Relaxed structures from a DFT study of these cases:
- an O vacancy with added Cl near the interface of amorphous SiO2 on amorphous InGaZnO4 (model 2)
- an O vacancy near the interface of amorphous SiO2 on amorphous InGaZnO4 (model 2)

They can include metastable forms and reference structures, such as a clean host or a free molecule. Learned potentials proposed many of the starting structures, and made any amorphous part.

A periodic cell (ClGa20In20O149Si35Zn20, net moment 1 μB), relaxed in HSE06:
245
Lattice="11 0 0 0 11 0 0 0 26.7144" pbc="T T T"
In 8.301 5.718 0.049
O 6.94 1.426 0.116
In 0.003 9.05 0.121
Zn 9 1.167 0.201
O 3.543 9.1 0.152
O 7.211 3.912 0.525
Zn 10.674 3.555 0.618
O 6.663 6.881 0.739
O 6.798 9.463 0.938
Zn 5.878 0.139 0.963
O 9.733 10.575 0.978
Ga 2.54 10.572 1.107
Zn 2.695 7.611 1.252
O 9.784 7.889 1.396
O 9.481 2.417 1.743
Zn 2.31 2.603 1.717
O 3.959 6.266 1.707
O 4.223 0.066 1.804
O 1.467 9.216 1.814
O 0.956 4.106 2.03
O 9.024 5.346 2.048
O 1.617 0.89 2.154
Zn 10.705 6.531 2.342
In 8.495 9.25 2.282
Zn 10.538 0.769 2.422
In 7.874 3.433 2.585
In 5.714 6.659 2.604
O 1.488 6.856 2.933
O 3.487 3.361 2.968
In 2.83 5.28 3.19
O 6.579 2.018 3.366
O 7.448 7.641 3.448
Ga 4.544 10.273 3.465
O 8.904 10.836 3.527
O 6.737 5.07 3.631
Ga 1.619 8.605 3.631
O 3.521 8.766 3.712
In 0.06 3.628 3.827
Ga 8.473 5.988 3.795
O 6.337 10.195 3.763
Zn 4.778 2.402 3.997
O 0.127 1.653 4.215
Zn 1.891 0.841 4.261
Ga 7.33 0.675 4.42
O 9.127 4.059 4.362
O 4.423 6.264 4.412
O 10.056 6.695 4.401
O 3.842 0.626 4.499
O 0.9 10.02 4.606
Zn 10.066 0.105 5.128
O 1.524 4.662 5.068
Zn 6.864 8.683 5.104
Ga 5.715 5.136 5.312
Ga 3.694 7.719 5.446
O 1.768 7.788 5.527
O 8.604 1.341 5.63
O 4.544 3.657 5.573
O 5.016 8.999 5.962
Ga 2.748 3.629 6.109
In 0.23 6.35 6.09
O 6.621 6.708 6.116
O 8.297 9.554 6.082
O 6.159 0.945 6.219
O 2.316 1.825 6.228
In 8.997 3.238 6.37
O 7.025 4.207 6.379
Ga 1.072 9.488 6.447
In 4.305 0.041 6.496
O 10.973 10.975 6.905
O 3.931 6.681 7.015
O 9.527 5.302 7.071
Zn 6.14 2.669 7.239
O 2.679 9.874 7.239
Zn 7.852 0.373 7.266
O 10.847 3.013 7.349
Ga 7.715 5.773 7.295
Ga 0.867 1.496 7.371
O 10.851 8.324 7.421
Zn 5.54 7.715 7.475
Ga 9.03 8.816 7.554
O 2.777 4.115 7.866
O 8.027 2.261 8.099
O 1.029 6.093 8.133
Ga 2.925 5.949 8.336
O 8.192 7.375 8.325
O 4.408 0.565 8.557
Zn 10.933 4.511 8.574
O 8.357 10.099 8.758
Zn 3.311 2.514 8.854
O 1.642 1.451 9.038
O 5.359 3.032 8.959
O 7.146 5.235 9.033
O 5.407 8.697 9.045
In 3.533 9.66 9.135
Ga 0.633 7.801 9.198
O 2.538 7.724 9.526
Ga 8.586 2.665 9.777
O 4.112 5.731 9.775
Ga 8.682 6.147 9.779
Ga 5.597 4.624 9.85
O 0.482 9.542 10.026
Zn 9.824 10.554 9.988
O 9.95 1.489 10.14
O 9.474 4.359 10.075
O 10.3 7.038 10.195
In 7.036 8.918 10.255
In 5.236 1.268 10.376
Ga 0.682 1.975 10.486
O 3.691 2.594 10.834
O 1.071 3.772 10.822
O 7.317 2.064 11.026
O 3.489 10.54 11.013
Ga 3.679 7.039 11.119
O 7.858 7.098 11.138
O 6.08 10.565 11.284
O 8.725 9.696 11.472
Ga 2.757 3.88 11.653
O 5.8 4.716 11.681
In 1.574 10.074 11.708
Zn 10.602 4.656 11.828
O 5.284 7.802 11.854
O 0.904 1.051 12.044
O 2.98 5.651 12.235
In 9.658 7.91 12.193
O 2.713 8.244 12.257
In 7.627 0.345 12.384
Zn 6.746 3.293 12.537
In 6.676 6.349 12.705
In 4.416 9.605 12.7
O 10.785 6.273 12.79
Zn 1.46 7.033 13.179
O 7.99 4.584 13.286
O 0.328 8.994 13.288
O 6.147 1.729 13.423
O 10.316 3.326 13.417
O 2.628 3.389 13.428
O 2.417 10.51 13.732
In 0.984 2.052 13.822
O 8.174 7.54 13.768
O 8.852 0.433 13.918
In 3.5 5.054 14.246
O 5.56 10.394 14.201
Si 9.134 4.041 14.331
O 5.344 6.139 14.405
Si 1.156 9.828 14.447
Si 5.614 0.917 14.731
O 0.139 10.983 14.984
O 2.259 6.514 15.055
Si 9.515 10.794 15.2
O 4.181 1.475 15.255
Si 8.31 7.88 15.339
O 8.41 2.991 15.359
O 9.116 9.261 15.507
O 4.174 8.171 15.65
O 1.652 2.346 15.675
Si 5.407 7.121 15.727
O 1.574 8.924 15.708
O 6.785 7.905 15.908
O 6.63 1.151 15.983
Si 2.636 7.767 16.029
Si 3.163 2.351 16.121
O 3.857 3.931 16.146
O 9.109 6.777 16.204
Si 8.037 1.822 16.418
O 9.169 0.679 16.497
Cl 10.922 4.524 16.891
O 5.129 6.109 16.951
Si 4.648 4.654 17.426
Si 9.47 5.832 17.446
O 2.582 7.532 17.612
O 3.143 1.967 17.678
O 8.02 2.407 17.926
O 5.895 3.773 17.866
O 8.166 5.05 17.961
O 0.755 0.854 18.508
Si 7.38 3.751 18.514
O 10.079 6.692 18.644
O 3.655 4.819 18.661
Si 2.053 1.816 18.849
Si 2.656 7.957 19.167
O 1.479 3.235 19.355
O 3.018 9.508 19.413
O 9.918 9.832 19.465
Si 10.891 0.134 19.686
O 1.252 7.56 19.82
O 3.772 7.096 19.934
O 2.959 1.109 19.994
Si 10.898 6.738 20.03
O 7.353 3.748 20.125
Si 3.873 5.506 20.119
O 9.961 1.24 20.445
Si 2.619 10.625 20.526
O 0.193 5.233 20.567
Si 1.341 4.089 20.718
O 5.342 5.276 20.667
O 1.028 10.575 20.706
Si 9.435 9.142 20.889
O 10.012 7.648 21.024
O 2.73 4.861 21.053
O 7.833 9.15 21.159
Si 6.52 4.428 21.342
Si 9.41 0.779 21.907
O 1.071 2.993 21.868
O 3.29 10.418 21.946
O 7.796 0.657 22.034
O 9.911 10.213 22.052
O 5.825 3.295 22.247
O 7.42 5.432 22.195
O 5.738 9.93 22.433
Si 7.319 10.117 22.38
O 10.018 1.781 23.004
Si 4.431 10.636 23.038
Si 0.492 2.412 23.245
O 4.813 1.161 23.356
O 9.654 5.083 23.428
O 8.684 7.447 23.42
Si 8.24 5.888 23.511
Si 5.267 2.674 23.606
O 7.91 9.832 23.87
O 1.365 1.298 24.045
O 3.927 3.417 24.182
O 0.532 3.605 24.31
O 0.944 6.113 24.309
O 3.901 9.967 24.395
Si 10.79 5.003 24.543
Si 8.866 8.66 24.471
O 6.424 2.821 24.737
O 3.24 7.403 24.811
O 7.498 5.579 24.878
O 10.332 9.075 24.902
Si 2.078 6.443 25.41
Si 4.018 8.709 25.386
O 5.6 8.369 25.466
Si 1.198 1.325 25.672
Si 3.448 3.576 25.714
O 2.77 5.022 25.914
O 8.166 8.131 25.863
O 10.206 4.997 26.072
O 10.774 1.88 26.191
O 2.359 2.432 26.264
O 1.545 10.871 26.266
Si 6.333 2.887 26.356
O 1.337 7.198 26.622
Si 6.728 8.242 26.581
O 4.74 3.196 26.655

A periodic cell (ClGa20In20O149Si35Zn20, charge -1), relaxed in HSE06:
245
Lattice="11 0 0 0 11 0 0 0 26.7144" pbc="T T T"
O 6.967 1.445 0.116
In 8.382 5.762 0.078
In 0.018 9.048 0.064
O 3.545 9.075 0.123
Zn 9.021 1.153 0.186
O 7.224 3.953 0.525
Zn 10.71 3.527 0.617
O 6.713 6.917 0.711
O 6.843 9.494 0.897
O 9.764 10.555 0.948
Zn 5.928 0.174 1.021
Ga 2.556 10.554 1.09
Zn 2.699 7.597 1.244
O 9.773 7.836 1.286
O 9.492 2.399 1.705
O 3.994 6.271 1.688
O 4.24 0.045 1.782
Zn 2.325 2.588 1.755
O 1.466 9.204 1.787
O 0.983 4.083 2.02
O 9.07 5.338 2.043
O 1.635 0.869 2.127
Zn 10.732 6.557 2.332
In 8.534 9.232 2.252
Zn 10.557 0.766 2.412
In 7.909 3.441 2.571
In 5.748 6.681 2.583
O 3.549 3.37 2.937
O 1.522 6.861 2.91
In 2.876 5.284 3.185
O 6.611 2.002 3.31
O 7.49 7.653 3.42
Ga 4.568 10.27 3.458
O 8.942 10.829 3.495
O 6.765 5.088 3.618
Ga 1.653 8.614 3.619
O 3.551 8.762 3.678
O 6.369 10.2 3.73
Ga 8.508 5.995 3.791
In 0.105 3.65 3.853
Zn 4.823 2.404 3.982
O 0.151 1.659 4.181
Zn 1.918 0.844 4.254
O 9.147 4.082 4.34
Ga 7.364 0.675 4.389
O 4.456 6.28 4.414
O 10.093 6.736 4.36
O 3.877 0.636 4.474
O 0.931 10.032 4.593
O 1.595 4.688 5.042
Zn 10.09 0.116 5.113
Zn 6.901 8.693 5.093
Ga 5.755 5.166 5.304
Ga 3.733 7.731 5.447
O 1.817 7.816 5.512
O 8.629 1.367 5.594
O 4.606 3.658 5.555
O 5.038 9.03 5.937
Ga 2.805 3.63 6.075
In 0.281 6.384 6.056
O 6.655 6.77 6.111
O 8.337 9.589 6.056
O 6.185 0.982 6.201
O 2.341 1.834 6.177
In 8.996 3.272 6.343
O 7.048 4.266 6.4
Ga 1.118 9.518 6.443
In 4.333 0.077 6.49
O 0.002 0 6.891
O 9.545 5.364 7.035
O 3.97 6.716 7.05
Zn 7.869 0.43 7.245
Zn 6.144 2.712 7.237
O 2.713 9.911 7.249
Ga 0.892 1.538 7.329
O 10.88 3.061 7.251
Ga 7.739 5.843 7.297
O 10.912 8.351 7.433
Zn 5.559 7.78 7.486
Ga 9.107 8.886 7.523
O 2.858 4.104 7.833
O 8.048 2.311 8.089
O 1.093 6.125 8.144
Ga 2.976 5.909 8.338
O 8.273 7.462 8.348
Zn 10.903 4.57 8.457
O 4.434 0.647 8.565
O 8.443 10.181 8.732
Zn 3.376 2.516 8.849
O 1.664 1.522 8.994
O 5.462 3.075 9.006
O 7.091 5.403 9.042
O 5.453 8.81 9.034
Ga 0.68 7.822 9.214
In 3.552 9.744 9.156
O 2.583 7.782 9.603
Ga 8.607 2.722 9.771
Ga 8.658 6.229 9.79
Ga 5.622 4.668 9.901
O 4.061 5.68 9.868
O 9.461 4.442 9.989
Zn 9.932 10.633 9.95
O 9.994 1.568 10.075
O 0.523 9.54 10.064
In 7.151 9.05 10.159
O 10.4 6.946 10.259
In 5.3 1.333 10.404
Ga 0.707 2.097 10.426
O 3.742 2.685 10.837
O 1.113 3.9 10.756
O 3.507 10.641 11.047
O 7.425 2.135 11.118
Ga 3.591 7.12 11.129
O 7.9 7.21 11.184
O 6.179 10.612 11.329
Zn 10.828 5.192 11.394
O 8.841 9.797 11.478
Ga 2.789 3.992 11.605
O 5.965 4.755 11.748
O 5.229 7.809 11.8
In 1.58 10.159 11.772
O 0.957 1.138 11.933
O 2.907 5.768 12.267
In 9.631 7.996 12.298
In 7.788 0.415 12.413
O 2.716 8.409 12.397
In 4.565 9.655 12.568
Zn 6.846 3.33 12.652
In 6.59 6.486 12.696
O 10.786 6.351 12.874
Zn 1.445 7.178 13.256
O 2.648 3.465 13.378
O 0.248 9.089 13.359
O 6.286 1.712 13.537
In 1.229 1.93 13.817
O 10.268 2.708 13.751
O 8.111 4.326 13.777
O 8.126 7.42 13.866
O 2.023 10.889 13.947
In 3.435 5.121 14.262
O 5.277 10.429 14.277
O 8.371 10.876 14.254
O 5.247 6.259 14.435
Si 9.136 3.416 14.562
Si 0.907 9.943 14.595
Si 5.527 0.932 14.749
O 4.126 1.671 15.133
O 2.163 6.545 15.118
O 10.804 10.896 15.285
Si 8.126 7.739 15.444
Si 9.253 10.478 15.494
O 1.669 2.573 15.7
Si 5.268 7.255 15.742
O 4.023 8.271 15.716
O 8.464 2.651 15.8
O 9.193 8.879 15.79
O 1.463 8.973 15.753
Cl 10.605 4.671 15.932
O 6.606 8.116 15.855
O 6.365 1.068 16.146
Si 3.179 2.481 16.127
Si 2.509 7.816 16.074
O 3.911 4.033 16.205
O 8.461 6.49 16.43
Si 7.793 1.492 16.726
O 8.77 0.226 16.841
O 5.064 6.269 17.01
Si 4.754 4.756 17.434
Si 9.417 5.639 17.362
O 3.183 1.95 17.644
O 6.134 4.011 17.712
O 2.442 7.53 17.653
O 7.7 2.075 18.231
O 8.643 4.55 18.21
O 10.401 6.46 18.308
O 0.755 0.839 18.433
Si 7.402 3.596 18.622
O 3.854 4.727 18.749
Si 2.049 1.808 18.774
Si 2.587 7.951 19.2
O 1.453 3.238 19.25
O 9.92 9.8 19.329
O 3.001 9.487 19.447
Si 10.88 0.103 19.597
O 2.928 1.117 19.948
Si 10.875 6.651 19.863
O 3.706 7.063 19.922
O 1.187 7.568 19.891
O 7.188 3.759 20.19
Si 3.862 5.491 20.179
O 9.938 1.191 20.363
O 0.138 5.177 20.487
Si 2.594 10.646 20.514
Si 1.294 4.037 20.652
O 9.765 7.517 20.653
Si 9.341 9.078 20.701
O 1 10.576 20.651
O 5.264 5.374 20.904
O 2.66 4.826 21.017
O 7.747 9.14 21.008
Si 6.449 4.448 21.448
Si 9.41 0.689 21.821
O 1.029 2.915 21.776
O 7.793 0.62 21.933
O 9.864 10.093 21.898
O 3.251 10.511 21.946
O 7.429 5.406 22.248
O 5.78 3.261 22.289
O 5.695 9.932 22.341
Si 7.28 10.09 22.268
O 10.05 1.644 22.939
Si 4.418 10.625 23.03
Si 0.5 2.336 23.186
O 8.757 7.448 23.348
O 4.855 1.114 23.441
O 9.694 5.075 23.395
Si 8.298 5.897 23.518
Si 5.265 2.646 23.663
O 7.894 9.801 23.742
O 1.395 1.259 24.009
O 3.916 3.384 24.205
O 0.533 3.551 24.22
O 0.993 6.056 24.283
O 3.876 9.89 24.338
Si 8.886 8.682 24.392
Si 10.827 4.955 24.513
O 6.44 2.854 24.757
O 3.285 7.339 24.805
O 10.34 9.132 24.829
O 7.586 5.627 24.903
Si 2.101 6.407 25.405
O 5.62 8.379 25.439
Si 4.032 8.669 25.37
Si 1.213 1.296 25.643
Si 3.451 3.545 25.742
O 8.179 8.189 25.783
O 2.769 4.988 25.939
O 10.253 4.949 26.039
O 10.786 1.859 26.139
O 2.367 2.394 26.248
O 1.559 10.842 26.235
Si 6.356 2.908 26.38
Si 6.763 8.272 26.546
O 1.348 7.195 26.583
O 4.753 3.181 26.67
